Relaxed structures: amorphous SiO2/HfO2 with an oxide layer of 50% Nb and 50% Pm

Each slab has the added oxide between SiO2 below and HfO2 above. Learned potentials melted, quenched and relaxed it. DFT then relaxed only its middle, for up to 12 steps.

A slab (Hf24Nb4O112Pm4Si24), relaxed in r2SCAN:
168
Lattice="10.5 0 0 0 10.5 0 0 0 30" pbc="T T F"
O 1.223 1.496 5.484
O 0.797 4.043 5.477
O 8.543 4.627 5.453
O 10.306 6.548 5.475
O 5.775 4.204 5.713
O 3.434 2.932 5.768
O 0.224 9.252 5.812
Si 10.056 5 5.957
Si 1.808 2.898 6.093
Si 1.114 0.074 6.265
Si 7.151 4.893 6.277
O 6.842 6.506 6.309
O 2.092 7.518 6.305
O 2.669 10.062 6.318
Si 0.482 7.724 6.357
O 4.549 8.046 6.615
Si 4.738 3.371 6.671
Si 3.081 8.616 6.952
Si 5.918 7.465 7.246
O 5.706 2.26 7.441
O 0.391 0.531 7.633
O 10.038 4.964 7.588
O 1.788 3.089 7.73
O 7.397 4.171 7.723
O 6.677 8.809 7.728
O 8.363 1.619 7.818
O 4.088 4.281 7.867
O 0.072 7.45 7.932
Si 7.131 2.637 8.208
Si 9.507 0.617 8.441
O 5.611 6.534 8.538
O 2.691 8.867 8.518
O 8.942 9.605 8.545
Si 2.647 4.184 8.602
O 1.87 5.605 8.592
Si 0.286 5.98 8.613
Si 7.537 9.067 9.073
O 7.779 7.557 9.621
O 6.804 2.451 9.766
O 10.041 1.061 9.931
Si 6.469 6.66 9.963
O 10.251 6.044 10.123
Si 2.596 8.835 10.079
O 2.632 3.86 10.194
O 6.639 9.829 10.229
O 1.189 9.486 10.47
O 2.591 7.329 10.638
O 3.924 9.626 10.609
O 7.049 5.443 10.838
O 5.503 7.544 10.92
Si 0.609 0.408 10.988
O 4.992 4.033 11.001
Si 5.959 2.738 11.105
Si 5.41 9.151 11.095
O 1.984 1.287 11.161
O 4.891 1.524 11.451
Si 3.482 4.161 11.539
Si 10.006 6.41 11.691
O 9.29 7.819 12.021
Si 3.326 1.465 12.068
O 7.119 3.193 12.17
Si 7.594 4.768 12.231
Si 2.458 6.886 12.181
O 10.314 0.077 12.347
O 9.181 5.112 12.266
O 3.338 5.54 12.356
O 0.938 6.454 12.492
O 3.18 2.994 12.634
O 5.388 9.397 12.695
O 3.028 8.109 13.077
O 3.273 0.332 13.215
Nb 9.373 9.262 13.432
Si 3.963 9.381 13.503
O 7.021 5.302 13.656
O 7.817 8.016 14.246
O 8.341 0.004 14.304
O 0.153 8.723 14.562
Nb 7.469 6.496 15.11
O 4.181 9.323 15.074
O 2.705 2.402 15.682
O 9.016 6.201 16.024
O 2.877 6.554 16.05
O 5.783 6.572 16.025
O 9.919 2.051 16.17
Pm 3.719 4.475 16.229
Pm 8.235 0.464 16.477
Pm 0.553 7.539 16.463
Hf 4.285 7.886 16.597
Pm 3.799 0.586 16.757
Nb 1.102 2.349 16.82
O 9.358 9.256 17.138
O 5.63 3.635 17.23
O 1.742 4.183 17.245
O 2.551 8.929 17.182
O 5.616 9.612 17.166
O 1.69 0.755 17.474
O 4.482 7.666 18.612
O 3.514 2.473 18.657
O 0.374 2.716 18.814
O 7.628 2.776 18.837
O 0.438 7.944 18.76
O 7.547 0.096 18.86
O 4.026 5.041 18.89
Nb 5.913 4.011 19.002
O 7.457 5.237 18.95
O 7.44 8.021 18.956
O 0.386 5.253 19.118
Hf 2.021 9.386 19.093
O 3.923 10.368 19.053
Hf 9.164 9.177 19.194
Hf 5.804 9.255 19.191
O 0.301 10.431 19.242
Hf 2.188 4.013 19.297
Hf 9.211 4.025 19.391
O 5.63 2.62 20.321
Hf 3.853 1.407 20.4
Hf 7.477 1.4 20.436
Hf 4.071 6.628 20.378
O 2.345 7.842 20.4
Hf 0.424 1.427 20.535
Hf 0.529 6.718 20.465
Hf 7.427 6.696 20.489
O 9.265 7.768 20.694
O 2.128 2.626 20.781
O 9.223 2.61 20.797
O 5.729 5.29 20.823
O 5.683 7.853 20.797
O 2.189 0.107 20.9
O 5.755 0.138 20.851
O 9.062 0.059 20.942
O 2.272 5.363 20.896
O 9.117 5.285 20.957
O 0.435 1.233 22.582
O 3.942 1.229 22.577
O 7.447 1.229 22.577
O 0.445 6.485 22.591
O 3.951 6.484 22.582
O 7.446 6.482 22.586
O 0.443 3.959 22.78
O 3.946 3.956 22.768
O 7.445 3.954 22.777
O 0.441 9.204 22.783
O 3.942 9.204 22.776
O 7.445 9.201 22.778
Hf 2.196 5.075 23.066
Hf 5.696 5.073 23.065
Hf 9.193 5.074 23.072
Hf 2.192 10.321 23.065
Hf 5.694 10.318 23.059
Hf 9.191 10.322 23.066
Hf 0.442 2.486 24.166
Hf 3.944 2.486 24.159
Hf 7.442 2.482 24.163
Hf 0.443 7.737 24.176
Hf 3.944 7.735 24.169
Hf 7.443 7.734 24.173
O 2.191 1.194 24.533
O 5.694 1.19 24.529
O 9.189 1.191 24.539
O 2.202 6.443 24.541
O 5.695 6.44 24.542
O 9.193 6.442 24.548
O 2.197 3.634 24.588
O 5.691 3.632 24.589
O 9.191 3.633 24.596
O 2.193 8.886 24.596
O 5.693 8.884 24.592
O 9.191 8.885 24.6

A slab (Hf24Nb4O112Pm4Si24), relaxed in r2SCAN:
168
Lattice="10.5 0 0 0 10.5 0 0 0 30" pbc="T T F"
O 4.267 8.167 5.414
O 4.216 2.88 5.543
O 5.078 5.465 5.468
O 3.462 0.288 5.657
O 1.594 2.156 5.937
O 9.48 2.924 5.855
O 6.843 3.628 5.907
Si 5.203 6.975 6.093
O 1.657 8.867 6.053
Si 3.172 1.799 6.214
Si 5.261 3.991 6.168
O 6.788 7.422 6.196
Si 3.259 9.254 6.165
O 10.28 0.239 6.29
O 8.656 5.58 6.377
O 9.494 8.159 6.426
Si 0.085 1.847 6.486
Si 8.335 3.964 6.481
Si 0.212 9.227 6.777
Si 8.275 7.118 6.858
O 4.516 6.729 7.533
O 3.715 9.208 7.735
O 3.427 1.845 7.825
O 4.916 3.97 7.78
O 0.013 2.103 8.087
O 8.313 3.641 8.062
O 0.502 9.185 8.395
O 8.092 7.309 8.478
Si 3.869 7.798 8.533
Si 4.4 2.756 8.753
Si 9.313 2.744 8.956
O 2.362 7.375 8.961
O 5.733 1.923 9.148
O 8.337 1.639 9.614
Si 1.331 8.415 9.636
O 4.707 8.262 9.794
Si 7.444 6.955 9.921
O 3.634 3.359 10.017
O 9.84 3.69 10.136
O 6.112 6.063 10.214
Si 6.873 1.694 10.327
O 0.252 7.621 10.516
O 8.624 6.077 10.582
O 7.208 8.302 10.78
O 2.394 9.038 10.799
O 6.758 0.234 10.953
Si 3.896 8.465 11.194
Si 9.875 6.625 11.397
O 6.777 2.655 11.616
Si 3.652 3.737 11.581
Si 10.02 3.751 11.735
Si 5.47 6.023 11.734
Si 6.498 9.419 11.75
O 2.472 4.784 11.929
O 4.135 6.987 11.874
O 0.637 2.62 11.984
O 4.997 4.521 11.995
O 0.104 5.306 11.996
O 4.881 9.418 12.041
O 3.294 2.413 12.444
O 9.278 7.453 12.659
O 8.785 3.688 12.752
O 6.634 6.479 12.805
Si 1.782 2.24 13.068
Si 7.423 2.777 13.174
O 7.21 9.042 13.185
Si 7.765 7.515 13.323
O 1.598 0.714 13.477
O 8.004 1.388 13.727
Nb 1.894 5.313 13.672
O 1.619 7.252 13.881
O 1.582 3.364 14.246
O 6.481 3.503 14.257
O 3.451 5.363 14.554
O 0.058 9.397 14.66
O 0.227 5.447 14.814
O 8.322 7.255 14.823
Si 1.144 0.135 14.939
Nb 10.449 7.442 14.912
O 5.828 0.22 15.644
O 2.556 10.164 15.601
Pm 8.31 0.332 15.651
O 0.24 1.229 15.69
Pm 5.06 4.026 16.074
O 5.951 6.319 16.136
Pm 10.271 3.446 16.213
Pm 2.994 7.203 16.268
O 0.683 7.536 16.489
Nb 4.299 0.181 16.552
Nb 7.553 6.889 16.776
O 3.863 2.021 16.851
O 8.593 2.135 16.908
O 8.736 5.456 16.901
O 8.305 8.689 16.963
O 3.481 5.291 17.109
O 4.164 8.844 17.128
O 4.919 0.263 18.537
O 10.231 3.703 18.516
O 4.984 3.716 18.644
O 10.117 0.158 18.661
O 7.369 6.884 18.686
O 2.307 7.265 18.717
O 2.462 0.19 18.814
O 7.61 0.212 18.769
O 2.41 3.618 18.882
O 7.693 3.683 18.927
O 9.917 7.176 18.889
Hf 8.853 1.903 18.97
O 4.765 7.128 18.963
Hf 8.961 9.023 19.04
Hf 3.66 1.992 19.062
Hf 8.954 5.342 19.133
Hf 3.671 5.378 19.134
Hf 3.686 8.903 19.185
Hf 1.017 0.202 20.257
Hf 6.29 0.215 20.283
Hf 1.023 3.636 20.31
Hf 6.274 3.659 20.325
Hf 0.968 7.189 20.285
O 10.363 1.951 20.421
Hf 6.2 7.122 20.38
O 5.109 1.916 20.492
O 10.394 5.343 20.538
O 10.411 8.98 20.524
O 5.139 5.339 20.633
O 5.156 9.014 20.552
O 7.645 1.879 20.749
O 2.379 5.469 20.743
O 7.671 8.855 20.654
O 2.401 1.906 20.766
O 7.674 5.477 20.777
O 2.392 8.896 20.773
O 1.258 0.169 22.427
O 6.508 0.166 22.428
O 1.258 3.667 22.429
O 6.505 3.668 22.429
O 1.258 7.168 22.426
O 6.508 7.164 22.427
O 3.785 0.169 22.628
O 9.038 0.165 22.627
O 3.785 3.671 22.627
O 9.036 3.663 22.628
O 3.787 7.169 22.625
O 9.036 7.166 22.625
Hf 2.675 1.919 22.912
Hf 7.925 1.914 22.913
Hf 2.674 5.42 22.912
Hf 7.925 5.415 22.912
Hf 2.675 8.918 22.912
Hf 7.926 8.916 22.912
Hf 0.014 0.164 24.015
Hf 5.261 0.167 24.014
Hf 0.011 3.663 24.015
Hf 5.26 3.668 24.015
Hf 0.011 7.164 24.013
Hf 5.263 7.167 24.014
O 1.309 1.916 24.385
O 4.115 1.92 24.44
O 6.556 1.916 24.384
O 9.368 1.913 24.44
O 1.309 5.418 24.386
O 4.118 5.421 24.439
O 6.559 5.419 24.386
O 9.368 5.415 24.437
O 1.309 8.916 24.385
O 4.117 8.917 24.439
O 6.558 8.919 24.384
O 9.368 8.914 24.439

A slab (Hf24Nb4O112Pm4Si24), relaxed in r2SCAN:
168
Lattice="10.5 0 0 0 10.5 0 0 0 30" pbc="T T F"
O 6.141 0.869 5.461
O 5.346 5.989 5.639
O 4.824 8.987 5.582
O 8.602 1.873 5.748
O 6.362 3.542 5.688
O 3.577 0.885 6.081
Si 7.016 2.098 6.088
Si 4.957 0.007 6.189
O 0.947 1.643 6.222
O 10.083 3.88 6.211
Si 5.143 7.518 6.249
O 1.465 5.712 6.315
O 9.335 6.486 6.272
Si 9.977 2.309 6.557
Si 5.979 4.816 6.617
O 6.708 7.78 6.729
Si 10.425 5.354 6.767
Si 2.174 0.802 6.902
O 1.809 9.721 6.874
Si 7.979 6.825 7.147
O 3.753 7.246 7.112
O 7.331 5.355 7.337
Si 2.366 6.455 7.466
O 6.782 2.084 7.7
O 5.356 10.391 7.787
O 5.014 4.557 7.898
O 1.222 7.476 8.011
O 9.706 1.882 8.103
Si 1.21 9.049 8.221
O 10.347 5.186 8.383
O 2.41 1.189 8.498
O 8.545 7.534 8.467
O 10.334 9.829 8.496
Si 6.513 0.741 8.558
O 2.702 5.34 8.593
O 7.905 10.429 8.576
Si 9.359 0.531 8.937
Si 4.13 4.897 9.214
O 2.069 9.395 9.569
Si 2.431 0.437 9.931
Si 10.387 4.955 9.955
Si 8.329 7.099 10.03
O 6.114 0.942 10.093
O 4.465 6.272 10.059
O 4.009 3.698 10.301
O 6.803 6.778 10.256
O 10.247 3.419 10.41
O 9.398 0.949 10.515
O 9.099 5.743 10.512
O 5.331 8.91 10.629
O 1.207 5.515 10.695
O 3.737 0.457 10.802
O 1.427 1.334 10.82
Si 5.427 7.291 10.926
Si 0.011 1.999 11.092
O 8.801 8.238 11.057
Si 5.239 10.469 11.089
Si 4.114 3.895 11.918
Si 1.613 5.5 12.251
O 3.218 5.198 12.401
O 5.617 4.151 12.473
O 5.348 7.129 12.501
O 5.596 0.417 12.588
O 10.346 2.088 12.698
Si 8.852 8.409 12.668
O 1.256 6.977 12.833
O 3.667 2.666 12.872
O 10.112 9.382 12.931
O 0.832 4.436 13.144
O 7.66 9.448 13.157
O 7.777 2.267 13.381
Hf 9.205 0.574 13.527
Hf 5.764 2.26 13.579
O 8.807 7.069 13.6
Pm 9.101 4.178 13.837
Pm 5.029 5.834 14.24
Pm 1.76 2.507 14.46
O 2.126 8.97 14.548
Nb 1.265 7.296 14.678
O 0.312 0.582 14.849
Nb 6.619 9.924 14.924
O 3.122 0.892 15.117
O 5.663 0.945 15.079
O 5.696 3.635 15.14
O 2.752 6.392 15.099
O 8.233 0.255 15.195
O 6.584 7.781 15.204
O 10.255 3.299 15.473
O 10.374 6.045 15.542
O 7.823 5.165 15.619
Si 2.986 9.899 15.57
Hf 8.463 7.019 15.706
O 10.278 8.509 15.789
O 4.278 9.039 15.999
Si 0.21 10.064 16.105
O 2.313 3.955 16.427
O 5.22 5.768 16.595
O 6.655 9.738 16.822
O 1.782 9.969 16.829
Hf 0.46 4.557 16.894
Nb 6.415 3.979 16.976
Hf 5.593 7.918 17.143
O 9.704 0.185 17.165
O 6.767 2.212 17.373
Hf 3.35 5.217 17.744
O 7.686 7.302 17.666
O 1.521 6.142 17.755
O 4.035 7.098 18.209
O 4.945 3.905 18.318
O 7.558 4.703 18.332
O 4.126 1.183 18.378
O 0.887 1.713 18.445
Hf 6.185 0.516 18.478
O 10.34 4.214 18.735
Hf 2.366 0.332 18.787
O 5.475 9.119 18.865
Nb 9.653 0.519 19.03
O 7.932 10.468 19.27
O 2.675 4.024 19.378
Hf 7.795 6.296 19.442
O 0.366 9.742 19.449
Pm 0.988 7.515 19.615
O 2.824 9.206 19.72
Hf 4.283 2.692 19.879
Hf 0.891 3.093 19.939
Hf 4.322 7.906 20.042
O 5.901 1.567 20.25
O 9.513 6.642 20.302
O 6.077 6.706 20.33
O 2.575 1.613 20.414
O 9.774 1.817 20.41
O 2.798 6.638 20.488
O 0.876 2.819 22.075
O 4.37 2.822 22.073
O 7.878 2.819 22.072
O 0.875 8.068 22.07
O 4.37 8.071 22.07
O 7.878 8.069 22.067
O 0.879 0.292 22.264
O 4.378 0.296 22.264
O 7.879 0.294 22.265
O 0.881 5.541 22.266
O 4.378 5.545 22.265
O 7.88 5.543 22.259
Hf 2.628 1.413 22.557
Hf 6.129 1.411 22.556
Hf 9.63 1.41 22.557
Hf 2.628 6.662 22.556
Hf 6.13 6.66 22.551
Hf 9.631 6.66 22.552
Hf 0.879 4.075 23.659
Hf 4.378 4.078 23.656
Hf 7.88 4.077 23.652
Hf 0.878 9.324 23.654
Hf 4.378 9.327 23.654
Hf 7.879 9.323 23.653
O 2.627 2.786 24.029
O 6.128 2.786 24.024
O 9.629 2.783 24.027
O 2.626 8.035 24.025
O 6.129 8.034 24.019
O 9.628 8.032 24.022
O 2.631 5.228 24.086
O 6.132 5.226 24.079
O 9.628 5.226 24.081
O 2.63 10.477 24.083
O 6.128 10.475 24.082
O 9.63 10.473 24.084

A slab (Hf24Nb4O112Pm4Si24), relaxed in r2SCAN:
168
Lattice="10.5 0 0 0 10.5 0 0 0 30" pbc="T T F"
O 1.266 4.502 5.436
O 0.423 7.21 5.545
O 9.204 5.132 5.613
O 2.024 1.841 5.762
O 6.231 4.824 5.801
O 1.295 9.807 5.83
O 7.524 7.031 5.87
Si 0.225 5.643 6.001
O 9.134 9.117 5.984
O 6.347 9.361 5.951
O 3.734 3.728 6.145
Si 7.704 5.474 6.208
Si 2.143 3.384 6.265
Si 0.193 8.676 6.27
Si 7.675 8.526 6.431
O 3.873 10.435 6.353
Si 2.305 0.413 6.495
Si 4.957 4.532 6.83
Si 5.14 9.681 7.026
O 4.251 5.845 7.468
O 0.579 5.734 7.595
O 1.551 3.405 7.807
O 7.866 5.01 7.756
O 4.654 8.32 7.766
O 0.396 8.59 7.861
O 5.615 3.677 8.047
O 2.048 0.667 8.079
O 7.579 8.41 8.057
O 5.914 10.472 8.228
O 7.849 2.363 8.496
Si 7.139 3.821 8.576
Si 4.088 7.032 8.556
Si 1.022 4.642 8.719
O 10.25 1.239 8.893
O 2.556 7.418 8.906
Si 7.001 9.549 9.051
Si 1.189 8.236 9.209
Si 1.172 0.683 9.412
Si 8.756 1.434 9.458
O 8.218 10.44 9.534
O 10.222 4.64 9.706
O 2.25 4.915 9.773
O 4.911 6.674 9.903
O 1.296 9.647 10.043
O 7.193 4.228 10.111
O 0.215 7.301 10.105
O 6.273 8.966 10.355
O 1.61 1.657 10.604
Si 10.189 5.921 10.769
O 8.773 1.981 10.953
O 8.678 6.072 11.297
Si 2.28 4.992 11.421
Si 7.527 4.929 11.506
Si 4.954 6.459 11.516
O 3.975 9.796 11.523
Si 5.479 9.332 11.735
O 0.821 5.555 11.874
O 3.465 5.973 11.901
O 6.097 5.45 11.994
Si 1.556 2.269 12.112
O 2.552 3.544 12.069
Si 9.002 2.566 12.417
O 5.332 7.77 12.432
O 0.095 2.874 12.566
O 8.115 3.896 12.586
O 6.463 10.16 12.695
Pm 2.232 9.371 12.899
O 1.815 1.131 13.188
O 9.296 9.254 13.493
O 8.656 1.522 13.579
O 1.798 7.22 13.876
Nb 7.861 10.241 14.091
O 3.895 8.909 14.31
O 7.166 8.39 14.718
Nb 5.415 7.691 14.823
Pm 0.255 1.39 15.093
O 5.568 5.919 15.099
O 1.348 9.86 15.19
O 2.959 4.637 15.282
Nb 1.939 6.184 15.342
O 6.504 0.475 15.447
O 0.091 5.613 15.446
O 9.008 0.03 15.734
Pm 9.731 8.351 15.75
O 3.602 7.088 16.108
O 9.067 3.647 16.236
Hf 2.925 9.137 16.194
O 3.933 0.401 16.47
O 5.265 8.823 16.459
Hf 4.623 4.509 16.56
Si 9.493 5.147 16.609
O 8.466 6.447 16.61
O 1.249 7.64 16.615
Si 5.489 10.466 16.573
O 5.591 2.865 16.85
O 0.987 2.271 16.953
Pm 7.871 2.242 17.624
O 3.426 3.709 17.991
O 6.035 0.343 18.083
O 10.346 5.456 18.053
O 5.528 5.565 18.082
O 2.888 8.748 18.245
O 10.032 0.381 18.281
O 9.669 8.135 18.288
O 2.739 6.151 18.486
O 6.359 8.037 18.544
O 7.973 4.69 18.552
Hf 8.004 6.957 18.637
O 2.683 1.106 18.736
Nb 0.761 1.815 18.714
Hf 4.579 2.098 18.715
Hf 1.056 7.272 18.693
Hf 4.453 7.306 18.735
O 9.508 2.699 19.182
O 6.488 2.711 19.332
O 1.197 3.452 19.797
Hf 9.775 4.531 19.848
Hf 2.815 4.634 19.849
Hf 6.231 4.572 19.879
Hf 9.686 9.751 19.938
Hf 6.39 9.73 19.962
Hf 2.802 9.992 19.962
O 1.064 8.71 20.059
O 4.394 3.459 20.241
O 8.072 8.508 20.158
O 4.501 8.713 20.171
O 7.995 0.508 20.335
O 0.901 5.951 20.334
O 0.927 0.669 20.441
O 4.611 0.688 20.352
O 4.561 6.017 20.365
O 8.03 5.891 20.451
O 2.763 4.761 22.036
O 6.267 4.753 22.039
O 9.763 4.757 22.036
O 2.758 10.008 22.036
O 6.264 10.004 22.041
O 9.755 10.007 22.039
O 2.763 2.032 22.237
O 6.264 2.029 22.244
O 9.761 2.032 22.24
O 2.761 7.284 22.222
O 6.26 7.278 22.229
O 9.758 7.281 22.226
Hf 1.01 0.917 22.525
Hf 4.511 0.917 22.532
Hf 8.012 0.915 22.533
Hf 1.01 6.167 22.514
Hf 4.509 6.165 22.52
Hf 8.01 6.162 22.52
Hf 2.764 3.503 23.622
Hf 6.265 3.5 23.626
Hf 9.765 3.503 23.624
Hf 2.76 8.748 23.615
Hf 6.261 8.745 23.62
Hf 9.759 8.746 23.618
O 1.012 4.792 23.987
O 4.511 4.791 23.991
O 8.015 4.79 23.994
O 1.011 7.596 24.041
O 4.508 7.596 24.046
O 8.01 7.594 24.046
O 1.006 10.037 23.99
O 4.506 10.036 23.994
O 8.009 10.034 23.999
O 8.015 2.349 24.061
O 1.014 2.352 24.053
O 4.513 2.351 24.058

A slab (Hf24Nb4O112Pm4Si24), relaxed in r2SCAN:
168
Lattice="10.5 0 0 0 10.5 0 0 0 30" pbc="T T F"
O 4.432 2.27 5.457
O 1.666 3.479 5.573
O 6.175 0.134 5.742
O 9.395 3.806 5.801
O 7.003 2.709 5.874
O 8.606 9.774 6.125
Si 5.783 1.675 6.184
Si 3.135 2.977 6.19
O 7.207 5.324 6.417
O 6.801 7.912 6.399
O 0.163 8.031 6.448
Si 0.353 3.848 6.525
Si 7.929 3.869 6.527
Si 7.053 9.508 6.568
O 0.58 0.2 6.682
O 3.737 4.37 6.755
O 2.503 6.864 6.901
Si 10.016 9.482 6.865
O 0.433 5.36 7.142
O 2.725 1.775 7.195
Si 6.63 6.561 7.303
Si 0.928 6.899 7.354
Si 3.577 5.791 7.5
O 5.041 6.431 7.592
Si 1.262 1.297 7.685
O 0.365 2.667 7.672
O 5.627 1.62 7.818
O 8.175 3.65 8.114
O 6.676 9.743 8.141
O 9.646 9.429 8.433
O 7.392 6.573 8.748
Si 6.426 0.661 8.876
O 2.892 5.455 8.932
O 0.65 7.372 8.91
O 1.536 0.612 9.113
O 7.923 1.244 9.138
Si 7.972 2.886 9.535
Si 10.022 8.404 9.632
O 0.554 4.807 9.993
Si 1.724 5.817 9.973
O 5.643 0.355 10.238
Si 7.332 7.106 10.247
O 6.553 3.328 10.287
O 8.88 7.6 10.429
O 6.388 8.352 10.489
O 8.975 3.419 10.647
Si 1.806 1.165 10.67
O 0.433 9.088 10.696
O 3.199 2.009 10.916
O 0.553 2.032 11.099
O 6.744 5.875 11.097
O 2.266 6.568 11.256
Si 5.953 9.668 11.324
Si 6.13 4.414 11.423
O 4.512 4.25 11.535
Nb 10.491 3.806 11.777
O 1.988 0.006 11.863
Si 3.354 3.218 12.011
O 1.956 3.934 12.19
Si 0.817 9.406 12.222
O 4.713 9.351 12.22
O 7.281 10.164 12.178
O 0.085 5.726 12.477
Si 1.479 6.504 12.741
O 9.957 9.899 12.886
O 6.594 4.303 12.999
O 1.347 8.122 13.014
O 9.726 3.301 13.356
O 3.74 2.552 13.508
Nb 8.284 9.929 13.765
Pm 3.651 10.416 13.812
O 2.29 5.948 13.999
Si 6.154 5.062 14.38
O 5.28 6.433 14.401
O 8.318 8.088 14.388
O 1.676 10.361 14.67
O 6.65 10.427 14.766
O 9.019 0.748 14.868
Si 4.145 2.81 15.109
O 5.358 3.88 15.162
O 7.557 5.312 15.175
Pm 8.639 3.072 15.291
O 4.72 9.037 15.412
O 4.465 1.288 15.543
Si 4.975 7.464 15.664
O 9.996 5.871 15.903
Nb 8.555 6.979 15.915
Pm 1.849 5.362 16.029
Pm 0.391 0.23 16.217
O 3.049 3.327 16.19
Nb 5.975 0.176 16.471
O 6.865 1.896 16.541
O 10.375 2.587 16.494
O 3.63 6.98 16.493
O 6.452 7.391 16.477
O 9.73 8.504 16.573
O 7.303 9.835 17.571
O 8.435 4.014 18.048
O 1.491 6.617 18.113
O 8.451 6.918 18.101
O 1.544 9.187 18.082
O 4.869 9.219 18.075
O 4.977 1.305 18.171
O 1.523 1.386 18.176
O 5.027 3.846 18.23
O 1.523 3.985 18.198
O 8.588 1.517 18.418
Hf 3.231 2.787 18.404
Hf 10.408 7.923 18.371
Hf 6.775 2.718 18.475
Hf 10.236 2.784 18.486
Hf 3.241 7.913 18.47
Hf 6.582 7.985 18.521
O 4.986 6.744 18.607
O 10.012 9.492 19.553
Hf 1.487 0.101 19.713
Hf 8.476 5.373 19.684
Hf 4.908 0.049 19.759
Hf 8.361 0.145 19.789
Hf 5.033 5.193 19.811
Hf 1.482 5.321 19.776
O 3.237 4.17 19.962
O 6.814 4.191 20.004
O 10.192 4.247 19.956
O 3.206 9.421 19.971
O 6.705 9.415 20.017
O 3.225 1.479 20.128
O 10.237 6.758 20.125
O 6.666 1.491 20.173
O 10.338 1.459 20.221
O 3.056 6.748 20.189
O 6.884 6.728 20.199
O 1.48 0.336 21.857
O 4.981 0.34 21.857
O 8.488 0.336 21.858
O 1.479 5.586 21.858
O 4.978 5.589 21.856
O 8.488 5.587 21.858
O 4.976 2.867 22.05
O 1.479 2.864 22.053
O 8.477 2.864 22.055
O 1.476 8.114 22.057
O 4.976 8.116 22.053
O 8.473 8.113 22.056
Hf 3.227 1.753 22.34
Hf 6.726 1.754 22.342
Hf 10.228 1.751 22.341
Hf 3.225 7.004 22.342
Hf 6.724 7.003 22.344
Hf 10.225 7.001 22.344
Hf 1.479 4.338 23.442
Hf 4.977 4.339 23.441
Hf 8.48 4.338 23.442
Hf 1.477 9.589 23.443
Hf 4.977 9.589 23.442
Hf 8.477 9.588 23.442
O 3.226 0.383 23.813
O 6.729 0.383 23.812
O 10.229 0.381 23.815
O 3.227 5.634 23.815
O 6.728 5.632 23.812
O 10.229 5.632 23.817
O 3.229 3.192 23.867
O 6.725 3.193 23.866
O 10.228 3.192 23.865
O 3.227 8.443 23.868
O 6.723 8.442 23.87
O 10.224 8.441 23.867
